Relaxed point defects in Cu2InAlSe2S2 (P1)

Each is one defect in a periodic cell, named by the atoms that it adds and removes. Nearby atoms may have rearranged, and its site needn't be the most stable one. Unless it was free, the lattice is the bulk crystal's, which may come from another functional.

Al in place of one Cu atom (Al7Cu11In6S12Se12, charge +2), loosely relaxed in r2SCAN:
48
Lattice="-2.8127 8.3197 -5.5398 -2.8129 -8.3323 -5.5359 -11.0978 -0.002 0.0012" pbc="T T T"
S -15.356 -1.367 -9.788
S -9.816 -1.344 -9.787
Se -12.445 1.635 -9.775
Se -6.925 1.62 -9.752
In -13.913 0.067 -8.376
Cu -5.412 -2.657 -8.315
Cu -10.986 -2.634 -8.308
Cu -10.98 2.912 -8.317
Al -5.539 2.93 -8.311
In -8.485 0.066 -8.231
S -4.319 1.597 -6.904
Se -12.421 4.212 -6.863
Se -6.898 4.249 -6.862
S -9.88 -3.965 -6.819
S -4.273 -3.969 -6.841
Se -6.863 -1.357 -6.846
Se -12.44 -1.35 -6.823
S -9.867 1.579 -6.849
Al -11.133 -5.382 -5.568
Al -5.616 -5.274 -5.58
Cu -2.836 2.796 -5.571
Al -11.12 5.752 -5.557
Cu -8.382 -2.803 -5.54
Cu -2.844 -2.787 -5.517
Al -11.165 0.233 -5.537
Al -5.64 0.216 -5.525
Cu -8.412 2.72 -5.521
Al -5.528 5.804 -5.5
Cu -13.872 8.296 -5.542
Cu -8.368 8.31 -5.541
Se -9.646 -1.127 -4.255
S -12.583 1.465 -4.265
S -12.561 -4.113 -4.178
S -7.014 -4.107 -4.241
Se -4.079 -1.091 -4.246
S -7.005 1.463 -4.238
Se -9.624 4.414 -4.245
Se -4.092 4.398 -4.221
In -5.681 -2.548 -2.855
Cu -8.167 0.137 -2.782
Cu -2.619 0.184 -2.768
In -11.169 2.923 -2.808
In -11.098 -2.537 -2.697
In -5.633 2.931 -2.741
S -7.029 -1.179 -1.302
S -1.497 -1.143 -1.289
Se -9.636 1.445 -1.327
Se -4.064 1.461 -1.293

In in place of one S atom (Al6Cu12In7S11Se12, charge +1), loosely relaxed in r2SCAN:
48
Lattice="-2.8127 8.3197 -5.5398 -2.8129 -8.3323 -5.5359 -11.0978 -0.002 0.0012" pbc="T T T"
S -15.315 -1.356 -9.757
S -9.786 -1.371 -9.798
Se -6.923 1.574 -9.78
Cu -5.674 3.258 -8.658
In -14.002 0.429 -8.434
Cu -10.952 2.828 -8.4
Cu -11.038 -2.596 -8.326
Cu -5.383 -2.639 -8.283
In -8.437 0.089 -8.275
Se -12.513 -1.249 -6.963
S -9.855 -3.916 -6.898
S -9.856 1.559 -6.865
Se -12.341 4.241 -6.949
S -4.273 -4.003 -6.848
Se -6.855 -1.335 -6.806
Se -6.839 4.099 -6.784
In -4.476 1.931 -6.616
Al -5.576 -5.36 -5.578
Al -11.075 -5.335 -5.621
Cu -8.365 -2.824 -5.561
Cu -13.907 -2.73 -5.617
Al -11.164 0.175 -5.615
Al -5.558 5.769 -5.555
Cu -8.428 2.672 -5.478
Al -11.114 5.766 -5.516
Cu -2.83 8.194 -5.493
Cu -13.532 3.122 -5.257
Al -5.85 0.195 -5.22
Se -9.515 -6.69 -4.443
S -12.475 -4.022 -4.363
S -6.981 -4.14 -4.282
Se -9.657 -1.153 -4.284
Se -4.136 -1.192 -4.204
S -12.533 1.4 -4.248
Se -9.642 4.382 -4.231
Se -4.104 4.41 -4.194
S -7.25 1.419 -3.97
In -5.616 -2.735 -2.763
In -11.145 -2.607 -2.797
Cu -2.615 0.086 -2.816
In -11.128 2.88 -2.754
In -5.659 2.88 -2.733
Cu -8.329 -0.015 -2.593
Se -4.011 1.432 -1.379
S -6.982 -1.264 -1.292
S -1.482 -1.213 -1.326
Se -9.681 1.421 -1.212
Cu -5.452 -0.073 -0.095

In in place of one S atom (Al6Cu12In7S11Se12, charge +3), relaxed in r2SCAN:
48
Lattice="-2.8127 8.3197 -5.5398 -2.8129 -8.3323 -5.5359 -11.0978 -0.002 0.0012" pbc="T T T"
S -15.357 -1.363 -9.788
S -9.821 -1.364 -9.771
Se -12.411 1.608 -9.815
Se -6.903 1.583 -9.795
Cu -5.753 3.298 -8.641
In -13.96 0.15 -8.364
Cu -10.961 2.869 -8.396
Cu -5.382 -2.686 -8.33
Cu -11.017 -2.639 -8.303
In -8.461 0.136 -8.309
S -9.86 -3.955 -6.862
S -4.288 -4.013 -6.853
Se -6.889 -1.401 -6.904
Se -12.473 -1.343 -6.865
S -9.874 1.573 -6.872
Se -12.346 4.252 -6.941
Se -6.903 4.157 -6.776
In -4.414 2.131 -6.68
Al -11.103 -5.363 -5.578
Al -5.587 -5.356 -5.564
Cu -13.915 -2.825 -5.552
Cu -8.373 -2.826 -5.565
Al -11.139 0.195 -5.579
Al -5.587 5.808 -5.564
Cu -8.468 2.709 -5.499
Al -11.094 5.77 -5.527
Cu -2.814 8.245 -5.541
Al -5.832 -0.032 -5.308
Cu -13.509 3.113 -5.25
S -12.463 -4.056 -4.274
S -7.002 -4.122 -4.275
Se -9.607 -1.135 -4.286
Se -4.088 -1.192 -4.213
S -12.536 1.397 -4.22
S -7.089 1.447 -4.197
Se -9.638 4.394 -4.22
Se -4.132 4.38 -4.247
In -5.65 -2.695 -2.77
In -11.117 -2.551 -2.782
Cu -2.655 0.132 -2.768
Cu -8.189 0.098 -2.728
In -11.121 2.884 -2.747
In -5.646 2.883 -2.718
S -6.996 -1.206 -1.303
S -1.49 -1.184 -1.327
Se -9.611 1.403 -1.28
Se -4.073 1.423 -1.314
Cu -5.528 -0.018 -0.011

In in place of one S atom (Al6Cu12In7S11Se12, charge -1), loosely relaxed in r2SCAN:
48
Lattice="-2.8127 8.3197 -5.5398 -2.8129 -8.3323 -5.5359 -11.0978 -0.002 0.0012" pbc="T T T"
S -15.378 -1.449 -9.844
S -9.813 -1.346 -9.784
Se -12.463 1.572 -9.848
Se -6.937 1.587 -9.75
Cu -5.75 3.379 -8.692
Cu -10.95 2.749 -8.401
Cu -10.98 -2.609 -8.274
In -14.318 0.3 -8.283
Cu -5.381 -2.521 -8.167
In -8.428 0.063 -8.244
Se -12.483 -1.242 -6.967
S -9.845 -3.981 -6.855
Se -12.195 4.243 -6.899
S -4.298 -3.988 -6.816
S -9.861 1.517 -6.814
Se -6.961 4.178 -6.795
Se -6.909 -1.324 -6.716
In -4.354 2.302 -6.681
Al -11.09 -5.375 -5.575
Cu -13.938 -2.657 -5.646
Al -11.197 0.149 -5.556
Al -5.597 -5.356 -5.548
Cu -8.418 -2.808 -5.494
Al -5.595 5.743 -5.515
Al -11.049 5.8 -5.521
Cu -2.868 8.225 -5.517
Al -5.653 0.361 -5.445
Cu -8.447 2.661 -5.436
Cu -13.559 3.252 -5.199
S -12.516 -3.995 -4.447
S -7.009 -4.158 -4.249
Se -9.76 -1.216 -4.175
Se -4.146 -1.153 -4.218
S -12.569 1.443 -4.238
Se -9.623 4.393 -4.187
S -7.188 1.371 -4.038
Se -4.139 4.547 -4.025
In -5.662 -2.639 -2.786
Cu -2.611 0.078 -2.8
In -11.165 2.903 -2.751
In -5.671 2.859 -2.776
In -11.209 -2.825 -2.681
Cu -8.344 0.019 -2.654
Se -4.022 1.442 -1.36
S -1.512 -1.267 -1.316
S -6.981 -1.163 -1.274
Se -9.701 1.43 -1.234
Cu -5.489 0.019 -0.016

In in place of one S atom (Al6Cu12In7S11Se12, charge -3), loosely relaxed in r2SCAN:
48
Lattice="-2.8127 8.3197 -5.5398 -2.8129 -8.3323 -5.5359 -11.0978 -0.002 0.0012" pbc="T T T"
Se -6.985 1.509 -9.932
Se -12.384 1.766 -9.859
S -15.376 -1.374 -9.781
S -9.804 -1.344 -9.845
Cu -5.289 2.771 -8.84
In -14.359 0.606 -8.529
Cu -10.743 2.855 -8.444
Cu -11.085 -2.504 -8.286
In -8.392 0.073 -8.305
Cu -5.376 -2.481 -8.144
In -14.395 4.607 -7.666
S -9.855 -3.91 -6.965
Se -12.603 -1.088 -7.037
S -4.239 -3.964 -6.868
S -9.806 1.512 -6.86
Se -6.538 3.825 -6.854
Se -11.918 4.381 -6.936
Se -6.888 -1.273 -6.717
In -4.326 2.088 -6.427
Al -5.6 -5.324 -5.672
Cu -8.236 -8.227 -5.572
Al -11.081 -5.277 -5.643
Cu -2.864 -2.568 -5.639
Al -11.147 0.121 -5.574
Cu -8.344 2.708 -5.553
Cu -13.955 8.132 -5.632
Cu -8.525 -2.697 -5.511
Al -5.581 5.683 -5.549
Al -10.985 5.984 -5.499
Cu -13.46 3.267 -5.363
Al -5.643 0.185 -5.214
S -7.006 -4.12 -4.488
S -12.498 -3.97 -4.503
S -12.514 1.468 -4.276
Se -9.566 4.439 -4.264
Se -9.938 -1.304 -4.149
S -7.198 1.387 -4.057
Se -4.255 -1.338 -4.043
Se -4.074 4.576 -4.018
Cu -2.55 -0.023 -2.925
Cu -8.487 0.002 -2.82
In -11.119 2.947 -2.823
In -5.645 2.878 -2.799
In -5.892 -2.942 -2.329
Se -3.952 1.414 -1.489
S -1.466 -1.415 -1.396
Se -9.683 1.482 -1.271
S -7.126 -0.824 -1.182

In in place of one S atom (Al6Cu12In7S11Se12, charge +2, atomic moments summing to 0.7 μB), loosely relaxed in r2SCAN:
48
Lattice="-2.8127 8.3197 -5.5398 -2.8129 -8.3323 -5.5359 -11.0978 -0.002 0.0012" pbc="T T T"
Se -12.362 1.616 -9.899
S -15.337 -1.358 -9.774
S -9.802 -1.369 -9.786
Se -6.91 1.581 -9.782
Cu -5.718 3.291 -8.647
In -13.97 0.281 -8.393
Cu -10.953 2.853 -8.401
Cu -5.387 -2.662 -8.309
Cu -11.023 -2.62 -8.314
In -8.445 0.111 -8.294
S -4.283 -4.005 -6.851
S -9.854 -3.936 -6.878
Se -6.872 -1.362 -6.851
Se -12.492 -1.307 -6.908
S -9.865 1.565 -6.871
Se -12.341 4.245 -6.945
Se -6.877 4.134 -6.782
In -4.447 1.999 -6.663
Al -5.579 -5.358 -5.57
Al -11.082 -5.35 -5.595
Cu -13.914 -2.787 -5.57
Cu -8.367 -2.823 -5.562
Al -11.152 0.182 -5.599
Al -5.57 5.787 -5.561
Cu -8.452 2.691 -5.49
Al -11.105 5.766 -5.519
Cu -2.818 8.23 -5.521
Al -5.839 0.103 -5.274
Cu -13.529 3.108 -5.265
S -6.988 -4.129 -4.28
S -12.463 -4.042 -4.313
Se -9.633 -1.145 -4.284
Se -4.121 -1.186 -4.214
S -12.535 1.396 -4.236
Se -9.641 4.388 -4.223
Se -4.115 4.392 -4.224
S -7.186 1.429 -4.069
In -5.634 -2.706 -2.772
In -11.129 -2.58 -2.784
Cu -2.639 0.105 -2.797
In -11.129 2.885 -2.754
Cu -8.269 0.043 -2.651
In -5.652 2.88 -2.728
Se -4.038 1.429 -1.351
S -6.99 -1.235 -1.294
S -1.485 -1.196 -1.326
Se -9.649 1.422 -1.246
Cu -5.486 -0.042 -0.054

In in place of one S atom (Al6Cu12In7S11Se12, charge -2, atomic moments summing to 0.5 μB), loosely relaxed in r2SCAN:
48
Lattice="-2.8127 8.3197 -5.5398 -2.8129 -8.3323 -5.5359 -11.0978 -0.002 0.0012" pbc="T T T"
Se -12.362 1.688 -9.922
S -15.307 -1.374 -9.794
S -9.807 -1.294 -9.786
Se -6.912 1.569 -9.841
Cu -5.645 3.265 -8.722
Cu -10.836 2.783 -8.393
Cu -10.938 -2.614 -8.296
In -8.374 0.106 -8.27
In -14.068 0.39 -8.348
Cu -5.405 -2.523 -8.236
In -14.496 4.643 -7.728
Se -12.421 -1.238 -6.994
S -9.773 -3.971 -6.907
S -4.289 -3.984 -6.89
Se -6.975 4.228 -6.868
Se -12.065 4.26 -6.891
S -9.811 1.498 -6.816
Se -6.899 -1.323 -6.734
In -4.359 2.101 -6.715
Cu -13.99 -2.593 -5.722
Al -11.089 -5.311 -5.633
Al -5.562 -5.343 -5.6
Cu -2.832 8.157 -5.577
Al -11.085 0.073 -5.507
Cu -8.4 2.716 -5.491
Al -11.026 5.837 -5.508
Al -5.632 5.786 -5.526
Cu -8.469 -2.745 -5.446
Al -5.732 0.362 -5.417
Cu -13.534 3.148 -5.283
S -12.529 -3.952 -4.585
S -6.961 -4.133 -4.305
Se -4.165 -1.114 -4.243
S -12.49 1.416 -4.242
Se -9.587 4.418 -4.192
Se -9.887 -1.356 -4.078
Se -4.123 4.54 -4.102
S -7.223 1.384 -4.048
In -5.698 -2.598 -2.78
Cu -8.413 -0.056 -2.756
Cu -2.523 0.014 -2.826
In -5.626 2.849 -2.822
In -11.118 2.888 -2.774
S -1.457 -1.377 -1.352
Se -3.955 1.436 -1.428
S -6.997 -1.097 -1.28
Se -9.649 1.421 -1.257
Cu -5.446 0.051 -0.08

In in place of one Se atom (Al6Cu12In7S12Se11, charge +1), loosely relaxed in r2SCAN:
48
Lattice="-2.8127 8.3197 -5.5398 -2.8129 -8.3323 -5.5359 -11.0978 -0.002 0.0012" pbc="T T T"
Cu -5.657 0.02 -11.011
S -9.969 -1.34 -9.982
Se -12.48 1.672 -9.794
S -15.367 -1.327 -9.749
Se -6.979 1.593 -9.706
Cu -5.28 -2.889 -8.479
Cu -10.996 -2.589 -8.38
Cu -10.987 2.982 -8.355
In -8.553 -0.106 -8.344
In -13.953 0.172 -8.296
Cu -5.434 2.877 -8.339
S -9.947 -3.975 -6.89
Se -12.417 -1.31 -6.858
S -9.852 1.605 -6.922
Se -12.448 4.23 -6.87
Se -6.878 4.18 -6.875
S -4.294 -3.923 -6.779
S -4.283 1.594 -6.827
In -6.838 -1.558 -6.683
Al -11.135 0.293 -5.603
Cu -8.387 2.73 -5.563
Al -11.155 5.774 -5.561
Al -5.651 5.797 -5.609
Al -5.578 -5.354 -5.503
Al -11.207 -5.341 -5.543
Cu -2.81 -2.723 -5.507
Cu -2.821 2.795 -5.532
Al -5.364 0.207 -5.359
Cu -8.652 -3.035 -5.33
S -6.963 -4.019 -4.256
Se -9.638 -1.1 -4.281
S -6.968 1.44 -4.27
Se -9.649 4.412 -4.275
S -12.577 -4.105 -4.234
S -12.524 1.494 -4.244
Se -4.162 4.438 -4.242
Se -3.903 -1.11 -4.031
In -11.182 -2.617 -2.792
Cu -8.194 0.218 -2.802
In -5.651 2.914 -2.758
In -11.147 2.965 -2.777
In -5.574 -2.565 -2.706
Cu -2.464 0.249 -2.659
S -7.12 -1.17 -1.353
S -1.427 -1.192 -1.261
Se -9.668 1.444 -1.311
Se -4.063 1.496 -1.312
Cu -5.668 0.076 -0.11

In in place of one Se atom (Al6Cu12In7S12Se11, charge +3), relaxed in r2SCAN:
48
Lattice="-2.8127 8.3197 -5.5398 -2.8129 -8.3323 -5.5359 -11.0978 -0.002 0.0012" pbc="T T T"
S -15.362 -1.312 -9.815
Se -6.918 1.645 -9.777
S -9.787 -1.436 -9.689
Cu -5.415 -2.617 -8.36
In -13.972 0.127 -8.353
In -8.385 0.13 -8.31
Cu -5.497 2.901 -8.284
Cu -11.008 -2.772 -8.212
Cu -10.699 3.166 -8.103
S -4.302 -3.97 -6.884
Se -12.434 -1.343 -6.873
Se -6.835 -1.324 -6.878
S -4.259 1.6 -6.905
S -9.718 -3.963 -6.751
S -9.865 1.533 -6.85
Se -12.438 4.226 -6.845
Se -6.893 4.235 -6.848
Al -11.634 -4.779 -5.977
Cu -8.105 7.982 -5.733
Cu -13.886 -2.847 -5.571
Al -5.552 0.235 -5.593
Cu -2.847 2.741 -5.554
Cu -8.394 2.764 -5.588
Al -5.557 5.75 -5.553
Cu -2.816 -8.29 -5.537
Al -5.557 -5.312 -5.543
Cu -8.323 -2.623 -5.51
Al -11.182 0.207 -5.52
Al -11.118 5.765 -5.527
In -9.119 -6.572 -4.439
S -7.014 -4.058 -4.285
Se -4.091 -1.166 -4.286
S -6.998 1.453 -4.31
Se -4.046 4.411 -4.253
Se -9.633 -1.063 -4.206
S -12.638 1.394 -4.246
Se -9.643 4.374 -4.228
S -12.578 -4.045 -4.125
In -11.25 2.88 -2.858
In -5.638 2.934 -2.883
In -5.586 -2.595 -2.77
Cu -2.7 0.079 -2.766
Cu -8.133 0.227 -2.779
In -11.133 -2.527 -2.73
S -7.057 -1.153 -1.313
S -1.498 -1.14 -1.271
Se -9.608 1.523 -1.317
Se -4.148 1.481 -1.275

In in place of one Se atom (Al6Cu12In7S12Se11, charge -1), loosely relaxed in r2SCAN:
48
Lattice="-2.8127 8.3197 -5.5398 -2.8129 -8.3323 -5.5359 -11.0978 -0.002 0.0012" pbc="T T T"
Cu -5.666 0.001 -11.015
S -9.838 -1.271 -9.861
Se -12.485 1.628 -9.765
Se -6.902 1.687 -9.772
S -15.362 -1.329 -9.739
Cu -5.23 -2.97 -8.551
Cu -10.945 -2.548 -8.341
Cu -5.416 2.901 -8.287
In -8.251 0.02 -8.159
In -13.975 0.156 -8.249
Cu -11.042 2.846 -8.226
S -10.005 -4.015 -6.831
S -4.221 -3.964 -6.821
Se -12.404 -1.305 -6.818
S -9.839 1.603 -6.8
S -4.248 1.62 -6.815
Se -6.871 4.23 -6.842
Se -12.422 4.252 -6.819
In -6.85 -1.864 -6.695
Al -5.603 0.185 -5.573
Al -5.629 5.823 -5.554
Al -11.217 -5.372 -5.503
Al -5.567 -5.307 -5.504
Cu -2.834 -2.711 -5.476
Al -11.082 0.246 -5.543
Cu -13.849 2.73 -5.517
Cu -8.354 2.764 -5.503
Al -11.119 5.801 -5.535
Cu -8.565 -3.177 -5.312
Se -9.569 -1.168 -4.27
Se -4.125 4.371 -4.316
S -12.564 -4.085 -4.209
S -12.484 1.444 -4.198
S -6.952 1.496 -4.209
Se -9.619 4.462 -4.228
S -6.966 -4.199 -4.078
Se -4.008 -1.06 -4.12
In -11.138 -2.617 -2.778
In -5.563 -2.582 -2.762
Cu -8.149 0.18 -2.797
In -11.08 2.926 -2.763
Cu -2.549 0.191 -2.691
In -5.627 2.984 -2.723
S -7.051 -1.173 -1.322
S -1.436 -1.19 -1.276
Se -9.627 1.388 -1.296
Se -4.052 1.522 -1.296
Cu -5.583 0.034 -0.053

In in place of one Se atom (Al6Cu12In7S12Se11, charge -3), loosely relaxed in r2SCAN:
48
Lattice="-2.8127 8.3197 -5.5398 -2.8129 -8.3323 -5.5359 -11.0978 -0.002 0.0012" pbc="T T T"
Cu -5.638 -0.007 -10.93
S -15.333 -1.348 -9.693
S -9.95 -1.319 -9.733
Se -12.489 1.603 -9.743
Se -6.898 1.692 -9.705
Cu -5.323 -2.893 -8.46
Cu -11.067 -2.636 -8.28
In -13.946 0.122 -8.207
Cu -5.39 2.912 -8.221
In -8.359 0.09 -8.133
Cu -11.178 2.953 -8.144
Se -12.607 4.507 -7
S -10.054 -4.103 -6.842
S -4.231 -4.025 -6.836
S -9.963 1.639 -6.765
S -4.191 1.628 -6.779
Se -6.885 4.239 -6.799
In -6.84 -1.687 -6.705
Se -12.414 -1.333 -6.745
Cu -13.719 2.837 -5.612
Al -11.207 5.755 -5.587
Al -11.264 -5.47 -5.506
Al -5.534 -5.348 -5.488
Cu -8.392 -3.374 -5.534
Cu -2.829 -2.814 -5.452
Al -5.566 0.24 -5.522
Cu -8.377 2.722 -5.51
Al -10.949 0.094 -5.404
Al -5.692 5.839 -5.437
Se -8.953 -1.161 -4.745
Se -4.107 4.364 -4.324
S -12.553 -4.196 -4.233
S -12.484 1.438 -4.242
S -6.876 1.58 -4.17
Se -9.697 4.423 -4.244
S -6.943 -4.275 -4.07
Se -3.999 -1.101 -4.103
In -11.332 -1.994 -3.198
Cu -8.08 0.099 -2.878
In -5.579 -2.615 -2.764
In -11.111 2.86 -2.753
Cu -2.51 0.168 -2.686
In -5.543 3.045 -2.668
Se -9.616 1.268 -1.362
S -7.037 -1.205 -1.298
Se -4.054 1.487 -1.265
S -1.586 -1.113 -1.032
Cu -5.587 0.004 -0.007

In in place of one Se atom (Al6Cu12In7S12Se11, charge +2, atomic moments summing to 0.7 μB), relaxed in r2SCAN:
48
Lattice="-2.8127 8.3197 -5.5398 -2.8129 -8.3323 -5.5359 -11.0978 -0.002 0.0012" pbc="T T T"
Cu -5.661 0.009 -11.042
S -9.911 -1.335 -9.918
S -15.382 -1.323 -9.754
Se -12.474 1.671 -9.799
Se -6.936 1.604 -9.718
Cu -5.283 -2.884 -8.471
Cu -11.002 -2.589 -8.38
In -8.533 0.02 -8.35
In -13.946 0.161 -8.308
Cu -5.44 2.913 -8.335
Cu -10.993 2.978 -8.349
S -9.943 -3.975 -6.892
Se -12.417 -1.316 -6.859
S -9.852 1.617 -6.9
S -4.279 1.621 -6.855
Se -12.447 4.224 -6.864
Se -6.885 4.194 -6.862
S -4.298 -3.936 -6.78
In -6.837 -1.63 -6.677
Al -11.137 0.272 -5.593
Cu -8.398 2.754 -5.556
Al -11.161 5.771 -5.551
Al -5.63 5.79 -5.599
Al -5.582 -5.369 -5.512
Al -11.208 -5.342 -5.546
Cu -2.806 -2.73 -5.522
Cu -2.819 2.793 -5.532
Al -5.373 0.328 -5.361
Cu -8.644 -3.054 -5.329
Se -9.621 -1.109 -4.282
S -12.535 1.479 -4.25
S -7.001 1.453 -4.26
Se -9.652 4.42 -4.265
S -12.577 -4.095 -4.244
S -6.956 -4.036 -4.249
Se -4.159 4.426 -4.228
Se -3.967 -1.112 -4.111
In -11.17 -2.627 -2.801
Cu -8.191 0.195 -2.783
In -11.148 2.952 -2.783
In -5.583 -2.569 -2.697
Cu -2.5 0.215 -2.698
In -5.651 2.91 -2.742
S -7.102 -1.17 -1.327
S -1.446 -1.197 -1.29
Se -9.664 1.439 -1.313
Se -4.066 1.469 -1.314
Cu -5.643 0.041 -0.069

In in place of one Se atom (Al6Cu12In7S12Se11, charge -2, atomic moments summing to 0.6 μB), loosely relaxed in r2SCAN:
48
Lattice="-2.8127 8.3197 -5.5398 -2.8129 -8.3323 -5.5359 -11.0978 -0.002 0.0012" pbc="T T T"
Cu -5.625 -0.007 -10.923
S -10.001 -1.351 -9.79
Se -12.482 1.611 -9.754
S -15.325 -1.355 -9.692
Se -6.911 1.659 -9.67
Cu -5.333 -2.843 -8.389
Cu -11.073 -2.658 -8.287
In -8.466 0.026 -8.255
In -13.932 0.12 -8.221
Cu -5.375 2.88 -8.211
Cu -11.146 3.012 -8.214
Se -12.608 4.465 -6.987
S -10.006 -4.093 -6.851
S -9.938 1.652 -6.858
S -4.243 -4.013 -6.809
Se -12.403 -1.344 -6.751
S -4.199 1.592 -6.756
Se -6.867 4.21 -6.801
In -6.876 -1.563 -6.676
Cu -13.757 2.848 -5.579
Al -11.207 5.732 -5.588
Al -11.253 -5.462 -5.516
Al -5.519 -5.375 -5.484
Cu -2.806 -2.826 -5.454
Al -10.96 0.148 -5.483
Cu -8.378 2.71 -5.542
Al -5.687 5.823 -5.452
Cu -8.497 -3.312 -5.414
Al -5.46 0.207 -5.413
Se -8.987 -1.076 -4.744
S -12.467 1.436 -4.258
Se -9.689 4.392 -4.257
Se -4.109 4.402 -4.257
S -12.562 -4.229 -4.233
S -6.888 1.537 -4.197
S -6.918 -4.202 -4.135
Se -3.948 -1.131 -4.06
In -11.339 -2.032 -3.176
Cu -8.094 0.117 -2.839
In -11.122 2.873 -2.752
In -5.564 -2.619 -2.721
Cu -2.452 0.179 -2.671
In -5.561 2.982 -2.7
Se -9.628 1.29 -1.355
S -7.053 -1.214 -1.304
Se -4.039 1.48 -1.276
S -1.571 -1.118 -1.016
Cu -5.609 0.03 -0.04

In in place of one Cu atom (Al6Cu11In7S12Se12, charge +2), relaxed in r2SCAN:
48
Lattice="-2.8127 8.3197 -5.5398 -2.8129 -8.3323 -5.5359 -11.0978 -0.002 0.0012" pbc="T T T"
S -9.837 -1.333 -9.793
Se -12.443 1.629 -9.787
S -15.269 -1.403 -9.69
Se -7.039 1.735 -9.622
Cu -5.467 -2.672 -8.285
Cu -10.965 -2.639 -8.312
Cu -10.993 2.91 -8.307
Cu -5.384 2.965 -8.267
In -8.527 0.043 -8.203
In -13.89 0.205 -8.219
S -9.836 -3.975 -6.858
Se -6.905 4.215 -6.856
S -4.295 -3.962 -6.822
Se -12.407 -1.354 -6.836
Se -6.867 -1.345 -6.831
S -9.876 1.584 -6.829
S -4.31 1.583 -6.84
Se -12.433 4.201 -6.829
Al -5.671 -5.277 -5.585
Al -11.076 5.731 -5.595
In -2.826 -8.226 -5.53
Al -11.091 -5.284 -5.509
Cu -8.374 -2.806 -5.545
Cu -2.82 -2.777 -5.541
Al -11.152 0.219 -5.531
Al -5.589 0.223 -5.534
Cu -8.383 2.743 -5.548
Cu -2.84 2.747 -5.54
Al -5.646 5.707 -5.496
S -12.566 -4.113 -4.258
Se -9.638 -1.14 -4.252
S -7.001 1.451 -4.255
S -7.024 -4.097 -4.223
Se -4.092 -1.143 -4.25
S -12.586 1.425 -4.245
Se -9.618 4.414 -4.239
Se -4.092 4.406 -4.237
In -11.266 3.004 -2.877
In -11.094 -2.705 -2.843
In -5.611 -2.618 -2.792
Cu -8.109 0.071 -2.841
Cu -2.669 0.148 -2.791
In -5.615 2.908 -2.785
Se -9.531 1.561 -1.467
S -1.564 -1.281 -1.39
S -7.023 -1.186 -1.313
Se -4.077 1.446 -1.309
Cu -5.563 -0.011 -0.012

In in place of one Cu atom (Al6Cu11In7S12Se12, charge +1, atomic moments summing to 0.7 μB), relaxed in r2SCAN:
48
Lattice="-2.8127 8.3197 -5.5398 -2.8129 -8.3323 -5.5359 -11.0978 -0.002 0.0012" pbc="T T T"
S -9.83 -1.334 -9.794
Se -12.442 1.64 -9.788
S -15.15 -1.497 -9.604
Se -7.087 1.824 -9.586
Cu -5.467 -2.692 -8.283
Cu -10.969 -2.636 -8.314
Cu -11.004 2.925 -8.3
Cu -5.375 2.972 -8.265
In -8.522 0.102 -8.249
In -13.869 0.17 -8.238
S -9.792 -3.929 -6.859
Se -6.882 -1.32 -6.879
S -4.282 1.577 -6.86
S -4.311 -3.975 -6.801
Se -12.392 -1.358 -6.807
S -9.91 1.571 -6.822
Se -12.428 4.221 -6.817
Se -6.942 4.165 -6.842
Al -11.066 -5.273 -5.556
Al -5.58 0.215 -5.577
Al -11.037 5.724 -5.564
In -2.858 -8.29 -5.533
Al -5.693 -5.261 -5.54
Cu -2.817 -2.794 -5.535
Cu -8.37 -2.745 -5.542
Al -11.155 0.215 -5.497
Cu -8.393 2.687 -5.546
Cu -2.837 2.756 -5.54
Al -5.676 5.69 -5.532
S -12.542 -4.137 -4.276
Se -4.108 -1.146 -4.273
S -6.973 1.426 -4.272
S -7.064 -4.051 -4.216
Se -9.655 -1.138 -4.204
S -12.568 1.462 -4.229
Se -9.577 4.378 -4.249
Se -4.105 4.416 -4.248
In -11.141 -2.707 -2.809
In -5.599 -2.625 -2.786
Cu -8.101 0.084 -2.828
Cu -2.701 0.192 -2.827
In -5.62 2.911 -2.793
In -11.221 3.009 -2.829
S -1.719 -1.375 -1.51
Se -9.468 1.601 -1.484
S -7.012 -1.185 -1.311
Se -4.082 1.464 -1.301
Cu -5.561 -0.006 -0.006
